Relaxed point defects in PdSiS (Pca21)

Each is one defect in a periodic cell, named by the atoms that it adds and removes. Nearby atoms may have rearranged, and its site needn't be the most stable one. Unless it was free, the lattice is the bulk crystal's, which may come from another functional.

One interstitial H atom (HPd16S16Si16, charge +1), relaxed in r2SCAN+rVV10:
49
Lattice="-5.7859 -5.9056 5.7182 5.7859 -5.9056 5.7182 -5.7859 5.9056 5.7182" pbc="T T T"
Pd -0.099 -1.451 2.901
Si -2.338 -0.786 3.492
S -2.326 -3.79 5.118
S 3.488 -3.777 5.144
S 0.604 -2.154 5.127
S -5.189 -2.148 5.135
S -2.296 2.134 5.125
Pd 0.014 -4.491 5.741
Pd -2.879 -1.434 5.736
Pd -5.754 1.429 5.742
Pd -5.792 -4.492 5.878
Si -6.405 -0.779 6.343
Si -0.648 -0.8 6.297
Si -3.53 0.771 6.345
Si -3.501 -5.13 6.395
Si 2.246 -5.131 6.351
Si -6.449 5.084 6.404
S -3.56 -8.04 7.991
S 2.23 -8.039 7.976
S -6.451 -3.788 8.019
S -0.673 -3.796 7.991
S -3.567 -2.144 7.986
S -6.441 2.114 7.998
Pd -0.102 -1.468 8.53
Pd -0.088 -7.331 8.603
Pd -2.976 -4.485 8.614
Pd 2.791 -4.49 8.602
Pd -5.876 -1.433 8.599
Pd -2.992 1.411 8.602
Si -2.32 -6.691 9.207
Si -5.201 -5.16 9.219
Si 0.567 -5.135 9.216
Si -8.099 -0.785 9.207
Si -2.338 -0.793 9.19
Si -5.216 0.76 9.217
S -2.276 -3.761 10.84
S -5.186 -2.136 10.844
S 0.583 -2.112 10.839
Pd -5.757 -4.488 11.447
Pd -2.854 -7.341 11.453
Pd -8.667 -1.421 11.458
Pd -2.872 -1.425 11.453
Si -3.496 -5.138 12.002
Si -6.422 -0.784 12.068
S -3.548 -8.049 13.704
S -6.507 -3.732 13.682
Pd -2.959 -4.481 14.269
Si -5.154 -5.181 14.453
H -5.51 -5.415 16.021

One interstitial H atom (HPd16S16Si16, charge -1), loosely relaxed in r2SCAN+rVV10:
49
Lattice="-5.7859 -5.9056 5.7182 5.7859 -5.9056 5.7182 -5.7859 5.9056 5.7182" pbc="T T T"
Pd -0.065 -1.428 2.876
Si -2.292 -0.783 3.486
S -2.261 -3.786 5.132
S 3.521 -3.783 5.123
S -5.151 -2.131 5.124
S 0.629 -2.136 5.131
S -2.262 2.127 5.128
S -5.127 3.791 5.15
Pd -5.724 -4.486 5.725
Pd 0.054 -4.494 5.728
Pd -2.824 -1.427 5.733
Pd -5.731 1.428 5.724
Si -3.498 -5.141 6.346
Si 2.281 -5.118 6.347
Si -6.4 -0.783 6.331
Si -0.587 -0.758 6.331
Si -3.502 0.773 6.334
Si -6.392 5.135 6.357
S -3.52 -8.053 8.003
S 2.25 -8.052 8.018
S -6.428 -3.786 7.987
S -0.636 -3.812 7.96
S -3.576 -2.15 7.97
S -6.426 2.135 7.977
Pd -0.056 -1.381 8.541
Pd -0.061 -7.331 8.601
Pd -2.956 -4.5 8.595
Pd 2.825 -4.489 8.598
Pd -5.874 -1.42 8.579
Pd -2.961 1.403 8.59
Si -2.292 -6.701 9.214
Si -5.185 -5.133 9.199
Si 0.596 -5.131 9.194
Si -8.091 -0.781 9.208
Si -2.405 -0.817 9.213
Si -5.207 0.776 9.193
H -1.428 -1.917 9.605
S -5.158 -2.12 10.844
S -2.278 -3.8 10.863
Pd -5.733 -4.474 11.44
Pd -2.842 -7.342 11.456
Pd -8.616 -1.428 11.463
Pd -2.877 -1.391 11.498
Si -3.51 -5.147 12.066
Si -6.388 -0.784 12.069
S -3.51 -8.048 13.712
S -6.429 -3.758 13.703
Pd -2.964 -4.486 14.316
Si -5.192 -5.119 14.893

One interstitial H atom (HPd16S16Si16, atomic moments summing to 0.8 μB), loosely relaxed in r2SCAN+rVV10:
49
Lattice="-5.7859 -5.9056 5.7182 5.7859 -5.9056 5.7182 -5.7859 5.9056 5.7182" pbc="T T T"
Pd -0.096 -1.444 2.897
Si -2.333 -0.794 3.494
S -2.333 -3.797 5.124
S 0.603 -2.156 5.128
S -5.191 -2.145 5.142
S -2.303 2.12 5.13
S 3.485 -3.788 5.15
Pd 0.008 -4.498 5.739
Pd -2.884 -1.439 5.737
Pd -5.76 1.426 5.74
Pd -5.794 -4.484 5.897
Si 2.24 -5.137 6.348
Si -6.413 -0.781 6.344
Si -0.65 -0.804 6.293
Si -3.539 0.765 6.344
Si -3.516 -5.135 6.401
Si -6.444 5.095 6.399
S -3.562 -8.042 7.991
S 2.227 -8.043 7.981
S -0.675 -3.807 7.99
S -3.568 -2.144 7.994
S -6.434 2.121 7.999
S -6.466 -3.768 8.054
Pd -0.099 -1.469 8.513
Pd -0.089 -7.331 8.603
Pd -2.976 -4.488 8.613
Pd 2.786 -4.497 8.604
Pd -5.88 -1.427 8.6
Pd -2.992 1.405 8.601
Si -2.319 -6.694 9.205
Si -5.206 -5.15 9.22
Si 0.567 -5.139 9.215
Si -8.101 -0.789 9.205
Si -2.326 -0.798 9.194
Si -5.213 0.762 9.214
S -2.278 -3.765 10.843
S -5.186 -2.134 10.849
S 0.577 -2.108 10.84
Pd -2.86 -7.345 11.445
Pd -5.757 -4.49 11.447
Pd -8.672 -1.42 11.453
Pd -2.872 -1.428 11.456
Si -3.5 -5.146 12.001
Si -6.433 -0.787 12.065
S -3.552 -8.053 13.705
S -6.51 -3.726 13.685
Pd -2.952 -4.485 14.252
Si -5.148 -5.184 14.44
H -5.405 -5.339 15.991
